Relaxed point defects in SeAl2O6 (P42/mnm)

Each is one defect in a periodic cell, named by the atoms that it adds and removes. Nearby atoms may have rearranged, and its site needn't be the most stable one. Unless it was free, the lattice is the bulk crystal's, which may come from another functional.

One O vacancy (Al20O59Se10, charge +2), loosely relaxed in r2SCAN:
89
Lattice="0 4.3522 8.4404 8.7044 -4.3522 0 4.3522 8.7044 0" pbc="T T T"
O 3.082 -1.294 0.005
Se 4.332 0.02 0.003
O 5.611 1.301 -0.001
O 5.635 5.675 0.005
O 9.516 -0.946 1.326
O 3.421 0.841 1.332
O 9.532 3.493 1.348
O 12.272 5.196 1.291
O 5.204 7.941 1.292
Al 6.476 -2.15 1.385
O 5.152 -0.792 1.361
O 7.891 0.795 1.356
Al 10.807 2.097 1.406
Al 6.534 2.161 1.396
O 5.181 3.526 1.351
O 3.516 5.166 1.352
O 7.874 5.16 1.35
Al 6.579 6.52 1.396
Al 2.338 2.348 1.521
O 7.351 -1.353 2.844
Al 4.331 0.013 2.84
Al 8.688 -0.039 2.836
Al 8.702 4.342 2.82
Al 4.407 4.394 2.843
O 5.699 5.736 2.846
O 10.057 5.685 2.846
O 3.007 7.357 2.808
Al 4.384 8.738 2.827
O 5.679 1.348 2.862
O 10.046 1.301 2.865
O 1.388 1.397 2.854
O 7.36 2.988 2.861
O 7.369 7.367 2.859
O 3.064 3.075 2.955
O 3.461 0.902 4.241
O 7.813 0.877 4.225
Se 6.524 2.173 4.222
Se 10.894 2.186 4.178
O 9.594 3.442 4.195
O 0.892 3.466 4.239
O 5.266 3.487 4.236
O 7.803 5.226 4.212
O 3.483 5.28 4.217
O 12.2 5.272 4.195
Se 6.54 6.538 4.222
Se 10.881 6.526 4.206
O 9.595 7.807 4.218
O 5.275 7.855 4.201
Se 2.191 2.195 4.263
O 10.046 5.648 5.547
O 3.056 7.432 5.484
Al 8.722 0.031 5.604
O 5.696 1.339 5.587
O 10.094 1.382 5.585
O 3.006 3.033 5.606
O 7.366 2.979 5.588
Al 8.69 4.31 5.593
Al 4.34 4.378 5.609
O 5.681 5.722 5.58
O 11.705 7.346 5.596
O 7.37 7.351 5.579
Al 4.394 8.746 5.592
Al 8.716 8.692 5.616
O 5.702 10.08 5.61
Al 2.333 6.694 6.916
Al 6.478 2.204 7.047
Al 10.808 6.448 7.002
Al 6.539 6.518 7.044
O 7.917 0.844 7.14
O 9.514 3.403 7.107
O 0.851 3.586 7.142
O 5.153 3.563 7.082
O 7.889 5.145 7.074
O 3.424 5.194 7.113
O 9.535 7.847 7.086
O 5.183 7.882 7.087
O 3.518 9.523 7.081
O 7.877 9.512 7.089
Al 6.578 10.872 7.066
O 7.373 3.067 8.437
Se 8.679 4.307 8.435
O 9.984 5.562 8.43
O 11.684 7.311 8.431
O 3.036 7.398 8.437
O 7.416 7.391 8.439
Se 12.856 8.508 8.435
Se 4.388 8.734 8.438
Se 8.7 8.676 8.439
O 9.993 9.979 8.437

One Al vacancy (Al19O60Se10, charge -3), loosely relaxed in r2SCAN:
89
Lattice="0 4.3522 8.4404 8.7044 -4.3522 0 4.3522 8.7044 0" pbc="T T T"
Se 4.358 -0.019 0.001
Se 8.706 0.004 0.006
O 9.988 1.291 0.013
O 11.745 3.046 0.002
Se 8.694 4.369 0.002
Se 4.358 8.708 0.105
O 5.187 3.52 1.338
O 3.531 5.184 1.335
O 12.204 5.212 1.275
O 5.215 7.847 1.271
Al 6.576 -2.217 1.41
O 5.201 -0.834 1.354
O 9.528 -0.831 1.357
O 3.536 0.819 1.357
O 7.866 0.834 1.361
Al 2.161 2.152 1.411
Al 6.523 2.18 1.389
Al 10.903 2.203 1.418
O 9.516 3.533 1.362
O 7.851 5.185 1.352
Al 6.481 6.565 1.394
Al 4.35 -0.026 2.837
Al 8.698 -0.015 2.842
O 3.045 3.037 2.845
Al 4.357 4.37 2.814
Al 8.708 4.379 2.839
O 5.713 5.666 2.85
O 7.343 -1.315 2.863
O 5.701 1.343 2.857
O 10.012 1.317 2.853
O 1.381 1.383 2.895
O 7.356 3.009 2.857
O 10.023 5.723 2.86
O 2.97 7.326 2.901
O 7.386 7.333 2.852
O 3.497 0.879 4.226
O 7.812 0.903 4.229
Se 2.162 2.162 4.184
Se 6.53 2.175 4.223
Se 10.892 2.192 4.191
O 0.881 3.491 4.24
O 5.246 3.452 4.214
O 9.558 3.477 4.233
O 3.475 5.214 4.229
O 7.804 5.234 4.222
Se 10.91 6.506 4.239
Se 6.496 6.553 4.222
O 9.6 7.827 4.225
O 12.095 5.31 4.266
O 5.308 7.744 4.258
Al 4.35 8.702 5.468
Al 8.706 0.005 5.649
O 5.696 1.349 5.585
O 10.053 1.359 5.572
O 3.016 2.994 5.569
O 7.353 3.015 5.584
Al 4.356 4.342 5.607
Al 8.701 4.377 5.612
O 5.727 5.639 5.606
O 9.996 5.739 5.62
O 7.405 7.325 5.607
O 3.006 7.358 5.574
O 11.676 7.416 5.612
Al 8.703 8.689 5.609
O 5.701 10.044 5.563
Al 2.177 6.527 7.043
Al 6.522 6.528 7.038
O 5.174 7.865 7.048
Al 6.497 10.898 7.027
O 7.885 0.845 7.079
Al 6.557 2.153 7.057
O 0.835 3.53 7.072
O 5.194 3.51 7.081
O 9.533 3.53 7.082
O 3.532 5.172 7.081
O 7.87 5.184 7.097
Al 10.889 6.539 7.059
O 9.529 7.889 7.101
O 3.52 9.527 7.051
O 7.863 9.536 7.075
O 3.093 3.042 8.426
O 7.404 3.092 8.437
O 5.642 5.641 8.438
O 1.321 5.665 8.435
O 3.067 7.413 8.436
O 7.407 7.414 8.437
Se 4.351 8.703 8.401
O 5.654 9.966 8.414
O 9.965 10.013 8.439

One Al vacancy (Al19O60Se10, charge -2, atomic moments summing to 0.9 μB), loosely relaxed in r2SCAN:
89
Lattice="0 4.3522 8.4404 8.7044 -4.3522 0 4.3522 8.7044 0" pbc="T T T"
Se 4.358 -0.015 -0.001
Se 8.705 0.005 0.005
O 1.311 1.309 -0.001
O 9.989 1.291 0.014
O 11.751 3.049 0.005
Se 8.694 4.365 0.004
O 9.969 5.656 0
Se 4.356 8.707 0.087
O 5.188 3.523 1.339
O 3.527 5.183 1.338
O 12.199 5.203 1.277
O 5.208 7.847 1.274
Al 6.568 -2.208 1.407
O 5.198 -0.833 1.352
O 9.53 -0.83 1.357
O 3.53 0.821 1.356
O 7.866 0.831 1.36
Al 2.164 2.158 1.412
Al 6.523 2.179 1.39
Al 10.899 2.196 1.421
O 9.523 3.53 1.362
O 7.855 5.185 1.353
Al 6.491 6.561 1.393
Al 4.351 -0.021 2.832
Al 8.696 -0.013 2.841
O 3.044 3.034 2.848
Al 4.358 4.367 2.815
Al 8.707 4.372 2.836
O 7.344 -1.32 2.863
O 5.699 1.344 2.858
O 10.013 1.32 2.856
O 1.376 1.379 2.898
O 7.358 3.007 2.858
O 5.711 5.674 2.851
O 10.026 5.72 2.861
O 2.976 7.328 2.907
O 7.384 7.336 2.854
O 3.491 0.881 4.223
O 7.809 0.898 4.229
Se 2.167 2.167 4.19
Se 6.53 2.177 4.222
Se 10.888 2.188 4.197
O 0.884 3.487 4.236
O 5.248 3.457 4.215
O 9.564 3.475 4.23
O 3.471 5.216 4.227
O 7.806 5.234 4.221
Se 6.504 6.547 4.223
Se 10.902 6.51 4.236
O 9.599 7.826 4.223
O 12.099 5.31 4.259
O 5.311 7.75 4.252
Al 4.351 8.702 5.474
Al 8.705 0.006 5.643
O 5.695 1.35 5.583
O 10.05 1.357 5.574
O 3.015 2.995 5.57
O 7.356 3.012 5.582
Al 4.357 4.344 5.607
Al 8.701 4.371 5.614
O 5.724 5.648 5.602
O 10 5.734 5.613
O 7.402 7.33 5.604
O 3.011 7.36 5.571
O 11.681 7.407 5.608
Al 8.705 8.693 5.611
O 5.698 10.044 5.561
Al 2.179 6.53 7.041
Al 6.522 6.528 7.041
Al 6.502 10.895 7.029
O 7.88 0.841 7.079
Al 6.552 2.158 7.054
O 0.835 3.529 7.072
O 5.192 3.513 7.082
O 9.536 3.529 7.084
O 3.526 5.173 7.081
O 7.87 5.183 7.096
Al 10.885 6.533 7.057
O 5.177 7.87 7.051
O 9.534 7.887 7.101
O 3.52 9.53 7.055
O 7.866 9.535 7.078
O 3.089 3.047 8.427
O 7.409 3.086 8.438
O 5.639 5.643 8.439
O 3.067 7.413 8.436
O 7.411 7.414 8.439
Se 4.351 8.701 8.404
O 5.65 9.973 8.418

One interstitial O atom (Al20O61Se10, charge -2), loosely relaxed in r2SCAN:
91
Lattice="0 4.3522 8.4404 8.7044 -4.3522 0 4.3522 8.7044 0" pbc="T T T"
O 9.946 1.268 0.005
O 7.426 3.07 0.006
Se 4.371 4.397 0.007
O 5.901 8.224 1.177
O 3.576 0.853 1.332
Al 6.57 -2.192 1.423
O 5.228 -0.817 1.358
O 9.536 -0.816 1.371
O 7.847 0.822 1.361
Al 2.171 2.179 1.359
Al 6.538 2.187 1.39
Al 10.882 2.201 1.373
O 9.509 3.53 1.372
O 5.218 3.559 1.359
O 3.518 5.182 1.38
O 7.883 5.19 1.359
Al 6.561 6.52 1.418
O 12.219 5.297 1.541
O 4.851 7.416 1.838
Al 4.365 0.001 2.816
Al 8.702 0.012 2.814
O 3.025 3.008 2.836
Al 4.366 4.357 2.828
Al 8.699 4.369 2.845
O 7.323 -1.285 2.905
O 10.041 1.346 2.852
O 1.362 1.355 2.877
O 5.701 1.358 2.855
O 7.353 3.024 2.86
O 11.606 3.06 2.916
O 5.825 5.559 2.931
O 10.024 5.729 2.899
O 7.406 7.325 2.903
Al 4.285 8.756 2.884
O 3.477 0.885 4.198
O 7.828 0.919 4.198
Se 2.191 2.184 4.199
Se 6.527 2.188 4.216
Se 10.858 2.191 4.215
O 5.227 3.449 4.214
O 0.898 3.478 4.183
O 9.554 3.468 4.241
O 3.49 5.265 4.204
Se 6.54 6.522 4.238
Se 10.871 6.558 4.239
O 9.582 7.841 4.233
O 7.853 5.257 4.258
O 12.172 5.279 4.279
O 5.248 7.819 4.276
O 3.062 2.999 5.531
Al 8.716 0.003 5.578
O 5.68 1.363 5.561
O 10.079 1.365 5.554
O 7.334 3.042 5.553
Al 4.371 4.366 5.598
Al 8.697 4.371 5.621
O 5.711 5.701 5.594
O 10.044 5.715 5.59
O 3.016 7.385 5.57
O 7.367 7.365 5.593
O 11.69 7.385 5.576
Al 4.379 8.72 5.632
Al 8.689 8.722 5.607
O 5.739 10.045 5.558
O 7.857 0.898 6.923
O 0.928 3.537 6.885
Al 6.549 2.172 7.027
O 9.549 3.569 7.045
Al 2.219 6.591 7.027
Al 6.533 10.938 7.016
O 5.261 3.564 7.052
O 3.551 5.189 7.066
O 7.849 5.183 7.078
Al 6.541 6.544 7.056
Al 10.862 6.527 7.06
O 5.22 7.911 7.093
O 9.501 7.876 7.065
O 3.535 9.545 7.074
O 7.861 9.531 7.076
Se 8.739 0.09 8.333
O 3.26 2.971 8.358
O 7.429 3.057 8.433
Se 4.392 4.345 8.418
Se 8.7 4.345 8.435
O 5.655 5.666 8.435
O 1.335 5.851 8.354
O 11.618 7.335 8.409
O 3.118 7.466 8.434
Se 8.718 8.717 8.436
O 10.012 9.995 8.435
O 5.655 10.053 8.439

One interstitial O atom (Al20O61Se10, charge -1, atomic moments summing to 0.9 μB), loosely relaxed in r2SCAN:
91
Lattice="0 4.3522 8.4404 8.7044 -4.3522 0 4.3522 8.7044 0" pbc="T T T"
O 5.646 1.314 0
O 9.98 1.296 0.004
O 7.434 3.071 0.005
Se 4.367 4.385 0.012
O 5.651 5.694 0.001
O 5.71 8.226 1.053
O 3.541 0.839 1.337
Al 6.568 -2.186 1.408
O 5.222 -0.812 1.358
O 9.545 -0.809 1.36
O 7.863 0.83 1.352
Al 2.172 2.185 1.365
Al 6.539 2.188 1.391
Al 10.901 2.204 1.385
O 9.539 3.535 1.362
O 5.214 3.556 1.359
O 3.518 5.178 1.38
O 7.893 5.181 1.36
Al 6.558 6.48 1.424
O 12.244 5.235 1.477
O 4.894 7.367 1.879
Al 4.357 0.004 2.816
Al 8.708 0.015 2.808
O 3.016 3.005 2.843
Al 4.36 4.348 2.837
Al 8.711 4.362 2.843
O 7.349 -1.313 2.883
O 1.357 1.339 2.867
O 10.047 1.35 2.855
O 5.699 1.359 2.852
O 7.354 3.029 2.86
O 11.611 3.062 2.922
O 5.832 5.537 2.947
O 10.054 5.713 2.883
O 7.366 7.353 2.871
Al 4.303 8.734 2.906
O 3.472 0.887 4.208
O 7.824 0.915 4.19
Se 2.188 2.178 4.205
Se 6.522 2.192 4.212
Se 10.857 2.191 4.221
O 5.213 3.438 4.223
O 0.899 3.473 4.182
O 9.557 3.467 4.243
O 3.488 5.269 4.209
O 7.875 5.28 4.248
Se 6.544 6.519 4.242
Se 10.878 6.554 4.234
O 9.587 7.833 4.219
O 12.179 5.277 4.27
O 5.247 7.812 4.291
O 3.034 3.011 5.549
Al 8.713 0.01 5.55
O 5.687 1.361 5.561
O 10.071 1.361 5.561
O 7.334 3.05 5.552
Al 4.363 4.37 5.604
Al 8.704 4.378 5.618
O 5.722 5.692 5.6
O 10.06 5.718 5.589
O 3.012 7.386 5.573
O 7.373 7.367 5.592
O 11.704 7.389 5.57
Al 4.374 8.719 5.639
Al 8.704 8.717 5.608
O 5.724 10.06 5.571
O 7.843 0.905 6.922
O 0.88 3.569 6.937
Al 6.526 2.204 7.024
Al 2.22 6.591 7.024
Al 6.533 10.932 7.032
O 5.236 3.562 7.062
O 9.558 3.578 7.055
O 3.534 5.186 7.075
O 7.863 5.19 7.085
Al 6.54 6.545 7.057
Al 10.89 6.54 7.058
O 5.214 7.908 7.099
O 9.536 7.885 7.075
O 3.537 9.548 7.085
O 7.873 9.532 7.079
Se 8.713 0.13 8.304
O 1.303 5.83 8.347
O 3.218 2.984 8.392
O 7.443 3.055 8.431
Se 4.379 4.349 8.429
Se 8.715 4.363 8.433
O 11.727 7.378 8.422
O 3.108 7.451 8.437
Se 8.724 8.714 8.436
O 10.021 10 8.435

One interstitial Al atom (Al21O60Se10, charge +3), loosely relaxed in r2SCAN:
91
Lattice="0 4.3522 8.4404 8.7044 -4.3522 0 4.3522 8.7044 0" pbc="T T T"
O 2.936 -1.168 0.135
O 1.416 1.161 0.132
O 5.212 -0.805 1.328
O 9.456 -0.801 1.349
O 7.861 0.865 1.329
O 5.182 3.527 1.34
O 9.552 3.489 1.335
O 3.521 5.175 1.341
O 12.201 5.157 1.327
Al 6.532 -2.176 1.377
Al 2.177 -0.002 1.447
O 3.648 0.947 1.371
Al 10.832 2.117 1.396
Al 6.58 2.235 1.392
Al 2.149 2.497 1.397
O 7.957 5.155 1.353
Al 6.557 6.206 1.392
O 5.058 7.755 1.369
O 1.416 1.237 2.708
O 7.292 7.467 2.709
Al 8.653 0.023 2.818
Al 8.758 4.331 2.827
Al 4.354 4.353 2.83
O 7.338 -1.334 2.851
Al 4.521 0.039 2.854
O 10.04 1.298 2.878
O 5.759 1.371 2.851
O 2.993 3.044 2.885
O 7.375 3.049 2.871
O 5.71 5.665 2.878
O 10.076 5.685 2.85
O 2.948 7.331 2.856
Al 4.186 8.665 2.853
O 3.498 0.911 4.187
O 7.831 0.902 4.223
Se 10.862 2.147 4.229
Se 2.205 2.171 4.24
Se 6.551 2.205 4.22
O 0.868 3.379 4.178
O 9.579 3.435 4.229
O 5.232 3.455 4.213
O 3.474 5.251 4.214
O 7.836 5.322 4.178
O 12.19 5.261 4.217
Se 6.504 6.535 4.231
Se 10.88 6.528 4.213
O 5.214 7.809 4.18
O 9.576 7.797 4.218
O 10.056 5.673 5.549
O 7.338 7.419 5.538
Al 8.706 -0.026 5.575
O 10.068 1.291 5.596
O 5.716 1.354 5.562
O 2.991 3.023 5.591
O 7.352 3.038 5.572
Al 8.71 4.35 5.598
Al 4.353 4.359 5.581
O 5.708 5.709 5.572
O 2.992 7.347 5.572
O 11.698 7.357 5.566
Al 4.345 8.691 5.605
Al 8.715 8.736 5.609
O 5.731 10.016 5.561
Al 6.535 2.178 7.029
O 7.879 5.207 7.047
Al 2.179 6.515 7.048
Al 10.849 6.485 7.012
Al 6.566 6.578 7.017
O 7.889 0.852 7.065
O 0.782 3.497 7.093
O 5.174 3.497 7.068
O 9.502 3.474 7.098
O 3.572 5.193 7.097
O 5.168 7.857 7.071
O 9.533 7.863 7.05
O 3.539 9.548 7.069
O 7.914 9.591 7.102
Al 6.524 10.885 7.057
O 7.391 3.083 8.425
Se 4.517 4.415 8.386
Se 8.664 4.376 8.407
O 9.986 5.608 8.416
O 5.712 5.664 8.415
O 3.049 7.446 8.413
O 11.7 7.392 8.414
O 7.426 7.456 8.416
Se 12.896 8.641 8.384
Se 4.349 8.702 8.411
Se 8.755 8.684 8.415
O 5.655 9.954 8.412
O 10.024 9.977 8.426

One interstitial Al atom (Al21O60Se10, charge +2, atomic moments summing to 0.9 μB), loosely relaxed in r2SCAN:
91
Lattice="0 4.3522 8.4404 8.7044 -4.3522 0 4.3522 8.7044 0" pbc="T T T"
O 1.415 1.139 0.122
O 2.818 -1.292 0.162
O 9.488 -0.82 1.349
O 7.88 0.854 1.335
O 5.175 3.512 1.344
O 9.567 3.5 1.334
O 3.502 5.154 1.343
O 12.182 5.175 1.324
Al 6.518 -2.149 1.388
O 5.267 -0.791 1.407
Al 2.205 -0.055 1.384
Al 10.84 2.119 1.395
Al 6.594 2.233 1.39
Al 2.192 2.44 1.426
O 7.95 5.137 1.358
Al 6.536 6.17 1.377
O 5.026 7.775 1.389
O 3.571 1.009 1.507
O 1.383 1.248 2.748
O 7.286 7.444 2.723
Al 8.673 0.007 2.821
Al 4.503 0.064 2.845
Al 4.345 4.346 2.827
Al 8.763 4.335 2.826
O 7.365 -1.35 2.865
O 10.039 1.305 2.872
O 5.769 1.381 2.855
O 7.386 3.048 2.866
O 2.964 3.072 2.923
O 5.699 5.656 2.872
O 10.081 5.684 2.859
O 2.949 7.342 2.854
Al 4.195 8.691 2.853
O 3.493 0.917 4.208
O 7.833 0.894 4.216
Se 6.559 2.202 4.215
Se 10.862 2.155 4.223
O 0.858 3.389 4.2
O 9.581 3.444 4.221
O 5.237 3.455 4.203
O 3.474 5.264 4.202
O 7.839 5.317 4.173
O 12.179 5.258 4.228
Se 6.509 6.544 4.212
Se 10.88 6.534 4.216
O 5.21 7.811 4.183
O 9.581 7.808 4.214
Se 2.187 2.167 4.256
O 7.351 7.421 5.529
Al 8.698 -0.02 5.58
O 10.05 1.306 5.581
O 5.727 1.352 5.556
O 2.982 3.02 5.601
O 7.377 3.027 5.558
Al 4.351 4.365 5.566
Al 8.715 4.351 5.595
O 5.728 5.715 5.551
O 10.047 5.684 5.553
O 2.975 7.365 5.557
O 11.693 7.361 5.573
Al 4.34 8.688 5.604
Al 8.719 8.743 5.607
O 5.717 10.014 5.581
Al 6.539 2.191 7.02
O 5.244 3.525 6.989
O 3.568 5.237 6.986
O 7.894 5.201 7.047
Al 2.196 6.496 7.034
Al 10.851 6.485 7.014
Al 6.584 6.588 7.003
O 9.545 7.875 7.048
O 7.88 0.857 7.071
O 0.756 3.494 7.089
O 9.514 3.47 7.095
O 5.161 7.845 7.062
O 3.515 9.526 7.066
O 7.907 9.584 7.102
Al 6.507 10.89 7.082
Se 4.581 4.444 8.339
O 7.403 3.084 8.424
Se 8.684 4.362 8.412
O 9.987 5.613 8.417
O 5.761 5.708 8.405
O 3.048 7.423 8.414
O 11.701 7.39 8.416
O 7.446 7.459 8.412
Se 12.895 8.649 8.395
Se 4.331 8.679 8.408
Se 8.762 8.693 8.415
O 5.609 9.916 8.41
O 10.009 10.006 8.424

One interstitial Se atom (Al20O60Se11, charge +6), loosely relaxed in r2SCAN:
91
Lattice="0 4.3522 8.4404 8.7044 -4.3522 0 4.3522 8.7044 0" pbc="T T T"
O 7.503 -1.364 0.023
O 1.312 1.317 0.001
O 10.035 5.59 0.009
O 5.635 5.684 0.006
O 5.455 1.441 0.13
O 3.195 3.091 0.052
O 5.175 -0.842 1.335
O 7.856 0.759 1.322
O 7.889 5.146 1.345
O 3.495 5.235 1.347
O 5.042 7.824 1.262
Al 6.375 -2.145 1.411
O 3.414 0.651 1.355
Se 0.676 1.875 1.406
Al 10.742 2.071 1.444
Al 6.68 2.185 1.408
O 9.514 3.474 1.354
O 5.2 3.614 1.405
O 12.258 5.314 1.414
Al 6.599 6.461 1.413
O 9.628 -0.848 1.462
Al 4.037 2.259 1.462
O 7.391 -1.376 2.826
Al 4.345 -0.123 2.846
O 1.282 1.149 2.753
O 5.548 1.425 2.756
Al 8.699 4.336 2.823
Al 8.62 0.053 2.885
O 9.972 1.296 2.907
O 3.092 2.996 2.88
O 7.372 2.965 2.892
Al 4.349 4.536 2.884
O 10.039 5.676 2.862
O 5.662 5.776 2.861
O 2.912 7.279 2.853
O 7.346 7.341 2.867
Al 4.225 8.445 2.934
O 3.446 0.889 4.183
O 7.713 0.852 4.222
Se 6.468 2.219 4.239
O 0.943 3.422 4.175
O 9.567 3.432 4.214
O 5.258 3.538 4.232
O 7.759 5.211 4.198
O 12.168 5.214 4.191
Se 6.535 6.531 4.244
Se 10.877 6.488 4.212
O 5.246 7.814 4.243
O 9.628 7.81 4.203
Se 10.808 2.151 4.279
Se 2.33 2.266 4.306
O 3.404 5.25 4.265
Al 8.694 -0.023 5.538
Al 8.653 4.321 5.543
O 10 5.655 5.53
O 5.76 10.063 5.534
O 10.005 1.345 5.643
O 5.639 1.357 5.569
O 3.089 3.029 5.635
O 7.354 2.956 5.6
Al 4.383 4.42 5.641
O 5.661 5.752 5.598
O 11.708 7.309 5.557
O 2.987 7.384 5.579
O 7.361 7.363 5.568
Al 4.359 8.746 5.594
Al 8.716 8.662 5.605
Al 6.49 2.138 7.042
O 0.849 3.385 6.989
O 7.73 5.191 7.022
Al 10.758 6.453 6.971
Al 6.44 6.632 7.048
Al 6.618 10.775 7.042
O 7.879 0.696 7.116
O 5.232 3.56 7.12
O 9.499 3.553 7.09
O 3.474 5.159 7.126
Al 2.267 6.623 7.074
O 9.532 7.836 7.078
O 5.2 7.997 7.076
O 7.904 9.489 7.087
O 3.49 9.592 7.062
Se 4.233 12.63 8.24
Se 8.566 4.451 8.286
O 3.05 3.008 8.43
Se 4.299 4.258 8.422
O 9.905 5.579 8.434
O 11.61 7.31 8.431
O 7.421 7.392 8.432
Se 8.716 8.663 8.435
Se 4.339 8.845 8.395

One interstitial Se atom (Al20O60Se11, charge +4), loosely relaxed in r2SCAN:
91
Lattice="0 4.3522 8.4404 8.7044 -4.3522 0 4.3522 8.7044 0" pbc="T T T"
O 2.869 -1.347 0.004
Se 3.212 0.302 0.001
O 1.6 1.18 0
Se 12.961 4.178 0.001
Se 8.706 4.375 0.002
O 5.599 5.603 0
O 10.008 5.658 -0.001
O 9.397 -0.834 1.285
O 7.87 0.902 1.345
O 5.134 3.513 1.34
O 3.487 5.192 1.347
O 7.885 5.228 1.349
O 12.333 5.222 1.288
Al 10.86 2.194 1.441
Al 6.575 2.335 1.434
O 9.53 3.549 1.352
Al 6.444 6.405 1.446
O 5.149 7.833 1.354
Al 6.562 -2.346 1.489
Al 2.11 2.382 1.487
O 5.269 -0.911 1.561
O 3.401 0.943 1.567
Al 8.656 0.006 2.848
O 5.7 1.368 2.825
O 10.015 1.353 2.849
Al 4.321 4.371 2.82
Al 8.697 4.381 2.836
O 2.988 7.398 2.849
O 7.324 7.364 2.838
O 7.391 -1.393 2.866
Al 4.335 0.012 2.926
O 1.289 1.427 2.872
O 2.963 3.091 2.906
O 7.363 3.056 2.883
O 5.66 5.678 2.895
O 10.062 5.655 2.905
Al 4.366 8.727 2.857
O 3.445 0.932 4.238
O 7.787 0.889 4.202
Se 2.148 2.207 4.242
Se 6.521 2.182 4.197
Se 10.84 2.211 4.193
O 0.882 3.5 4.235
O 5.224 3.457 4.198
O 9.567 3.482 4.209
O 3.431 5.289 4.203
O 7.79 5.27 4.221
O 12.16 5.258 4.226
Se 6.511 6.546 4.218
Se 10.887 6.53 4.242
O 5.232 7.823 4.215
O 9.591 7.805 4.233
O 5.706 1.298 5.531
Al 4.334 4.377 5.51
O 2.96 7.438 5.531
O 7.362 7.415 5.541
Al 8.718 0.031 5.589
O 9.984 1.428 5.569
O 2.97 3.021 5.612
O 7.381 2.962 5.566
Al 8.656 4.366 5.578
O 5.697 5.729 5.598
O 10.034 5.695 5.586
O 11.71 7.387 5.587
Al 4.324 8.711 5.6
Al 8.701 8.722 5.616
O 5.658 10.037 5.554
Al 6.559 2.007 6.949
O 5.268 3.445 6.872
O 3.401 5.299 6.876
Al 2.108 6.733 6.947
Al 10.865 6.545 6.994
Al 6.578 6.688 6.989
Al 6.447 10.759 7.002
O 0.8 3.486 7.091
O 9.394 3.518 7.147
O 7.873 5.259 7.081
O 5.137 7.865 7.087
O 9.535 7.9 7.089
O 3.492 9.543 7.083
O 7.889 9.581 7.095
O 7.977 0.871 7.152
O 7.072 3.211 8.436
Se 5.457 4.089 8.437
Se 8.764 4.559 8.434
O 5.801 5.738 8.433
O 10.026 5.691 8.437
O 3.016 7.435 8.437
O 11.699 7.401 8.439
O 7.423 7.49 8.435
Se 4.316 8.719 8.433

One interstitial Se atom (Al20O60Se11, charge +3, atomic moments summing to 0.9 μB), loosely relaxed in r2SCAN:
91
Lattice="0 4.3522 8.4404 8.7044 -4.3522 0 4.3522 8.7044 0" pbc="T T T"
O 2.864 -1.359 0.006
Se 3.204 0.318 0.001
O 1.513 1.208 0.001
Se 12.969 4.212 0.001
Se 8.707 4.385 0.001
O 5.588 5.601 0.002
O 10.003 5.685 -0.001
O 9.428 -0.824 1.303
O 7.873 0.892 1.344
O 5.139 3.514 1.344
O 9.539 3.562 1.348
O 3.479 5.181 1.344
O 12.303 5.213 1.308
Al 10.861 2.195 1.428
Al 6.574 2.318 1.424
O 7.881 5.229 1.352
Al 6.444 6.422 1.44
O 5.145 7.844 1.358
Al 6.561 -2.317 1.499
Al 2.111 2.353 1.5
O 5.319 -0.891 1.636
O 3.348 0.921 1.639
O 5.7 1.377 2.83
O 10.015 1.36 2.84
Al 4.319 4.368 2.817
Al 8.698 4.384 2.833
O 2.986 7.395 2.842
O 7.412 -1.399 2.886
Al 4.337 0.013 2.928
Al 8.666 0.006 2.85
O 1.267 1.43 2.893
O 2.955 3.09 2.913
O 7.368 3.053 2.867
O 5.659 5.681 2.885
O 10.07 5.653 2.911
O 7.324 7.357 2.851
Al 4.355 8.726 2.862
O 7.785 0.884 4.191
Se 2.145 2.204 4.249
Se 6.525 2.183 4.188
Se 10.839 2.211 4.188
O 0.884 3.504 4.245
O 5.227 3.463 4.186
O 9.572 3.489 4.196
O 3.429 5.288 4.19
O 7.794 5.267 4.221
O 12.155 5.251 4.24
Se 6.512 6.546 4.218
Se 10.888 6.529 4.248
O 5.229 7.825 4.215
O 9.593 7.804 4.247
O 3.442 0.925 4.251
O 5.715 1.298 5.525
O 9.964 1.435 5.549
O 7.403 2.958 5.544
Al 4.332 4.376 5.509
O 2.953 7.44 5.525
Al 8.708 0.031 5.585
O 2.969 3.012 5.606
Al 8.667 4.367 5.574
O 5.697 5.736 5.585
O 10.036 5.697 5.594
O 7.363 7.411 5.551
O 11.711 7.38 5.596
Al 4.324 8.708 5.602
Al 8.703 8.724 5.619
O 5.654 10.04 5.57
O 5.319 3.467 6.798
O 3.349 5.279 6.802
Al 6.559 2.036 6.938
Al 2.109 6.706 6.937
Al 10.865 6.544 7.007
Al 6.577 6.67 6.995
Al 6.448 10.776 7.013
O 7.947 0.861 7.133
O 0.796 3.496 7.091
O 9.424 3.527 7.128
O 7.876 5.248 7.077
O 5.141 7.864 7.082
O 9.543 7.911 7.092
O 3.482 9.53 7.088
O 7.884 9.58 7.092
O 7.161 3.18 8.435
Se 5.465 4.074 8.437
Se 8.756 4.527 8.433
O 10.009 5.688 8.437
O 5.803 5.753 8.431
O 3.019 7.407 8.437
O 11.716 7.404 8.439
O 7.433 7.492 8.434
Se 4.315 8.707 8.434
